Relaxed crystal structures

DyNi12B6 (R-3m), relaxed in r2SCAN:
{"group": "R-3m", "cell": {"a": 9.413, "c": 7.307}, "sites": [["Dy", "3a", 0, 0, 0], ["Ni", "18g", 0.3695, 0, 0.5], ["Ni", "18h", 0.0888, 0.9112, 0.3646], ["B", "18h", 0.1453, 0.8547, 0.6195]]}

DyNiB12 (F-43m), relaxed in r2SCAN:
{"group": "F-43m", "cell": {"a": 7.628}, "sites": [["Dy", "4a", 0, 0, 0], ["Ni", "4c", 0.25, 0.25, 0.25], ["B", "48h", 0.1688, 0.1688, 0.5054]]}

NiB (Cmcm), relaxed in PBEsol:
{"group": "Cmcm", "cell": {"a": 2.89, "b": 7.307, "c": 2.97}, "sites": [["Ni", "4c", 0, 0.1468, 0.25], ["B", "4c", 0, 0.4318, 0.25]]}
